Relaxed surfaces of MgB4 (Pnma)

Miller indices refer to the conventional cell with roughly a = 5.5 Å, b = 4.4 Å, c = 7.5 Å. A slab's termination, or an adsorbate's site, needn't be the most stable one. Unless it was free, the lattice is the bulk crystal's, which may come from another functional.

A (210) slab (80 B and 20 Mg atoms), relaxed in r2SCAN:
100
Lattice="7.3984 0 0 0 10.3341 0 0 0 24.5804" pbc="T T F"
B 6.824 0.088 7.348
B 3.341 2.637 7.336
B 4.274 5.255 7.348
B 0.358 7.804 7.336
B 2.391 1.444 7.371
Mg 1.098 3.46 7.37
B 4.758 3.702 7.378
B 1.309 6.611 7.371
Mg 2.602 8.627 7.37
B 6.34 8.87 7.378
B 1.034 0.631 7.951
Mg 4.703 0.744 7.952
B 6.904 1.595 8.016
B 6.284 3.176 8.031
B 2.666 5.798 7.951
Mg 6.395 5.911 7.952
B 4.193 6.762 8.016
B 4.814 8.344 8.031
B 3.332 4.143 8.24
B 0.367 9.31 8.24
B 0.5 1.286 9.54
B 6.927 3.913 9.472
B 3.199 6.453 9.54
B 4.171 9.08 9.472
B 6.332 2.235 9.622
B 2.541 4.884 9.554
B 4.765 7.402 9.622
B 1.159 10.051 9.554
Mg 2.712 2.265 9.734
Mg 0.987 7.432 9.734
B 1.069 4.408 10.304
Mg 4.736 4.402 10.307
B 2.63 9.575 10.304
Mg 6.361 9.569 10.307
B 4.186 0.167 10.376
B 4.868 1.728 10.433
B 0.47 2.717 10.43
B 6.912 5.334 10.376
B 6.229 6.895 10.433
B 3.229 7.884 10.43
B 4.176 2.46 11.811
B 1.124 3.429 11.828
B 6.922 7.627 11.811
B 2.575 8.596 11.828
Mg 1.023 0.789 11.927
B 0.454 4.994 11.878
Mg 2.676 5.956 11.927
B 3.245 10.161 11.878
B 4.803 0.774 11.971
B 6.295 5.941 11.971
B 2.596 2.938 12.609
B 1.103 8.105 12.609
Mg 6.375 2.924 12.653
B 4.153 3.885 12.702
Mg 4.722 8.091 12.653
B 6.944 9.052 12.702
B 6.274 0.283 12.753
B 3.222 1.252 12.77
B 4.824 5.45 12.753
B 0.477 6.419 12.77
B 2.53 1.984 14.148
B 1.169 7.152 14.148
B 6.928 0.995 14.15
B 3.213 3.545 14.205
B 4.17 6.162 14.15
B 0.486 8.712 14.205
Mg 1.037 4.477 14.273
B 4.768 4.471 14.276
Mg 2.662 9.644 14.273
B 6.329 9.638 14.276
Mg 4.687 1.447 14.846
Mg 6.411 6.615 14.846
B 1.066 1.478 14.959
B 6.898 2.426 15.04
B 6.24 3.995 15.027
B 2.633 6.645 14.959
B 4.199 7.593 15.04
B 4.858 9.162 15.027
B 3.227 4.967 15.109
B 0.472 10.134 15.109
B 7.031 4.736 16.34
B 4.066 9.903 16.34
B 1.115 0.536 16.55
B 2.584 5.703 16.55
B 0.494 2.117 16.564
Mg 2.696 2.968 16.629
B 6.365 3.082 16.63
B 3.205 7.284 16.564
Mg 1.003 8.135 16.629
B 4.733 8.249 16.63
B 2.64 0.01 17.203
Mg 6.301 0.252 17.21
B 4.058 1.075 17.244
B 5.008 2.268 17.21
B 0.575 3.624 17.232
B 1.059 5.177 17.203
Mg 4.797 5.419 17.21
B 7.04 6.242 17.244
B 6.09 7.435 17.21
B 3.124 8.792 17.232
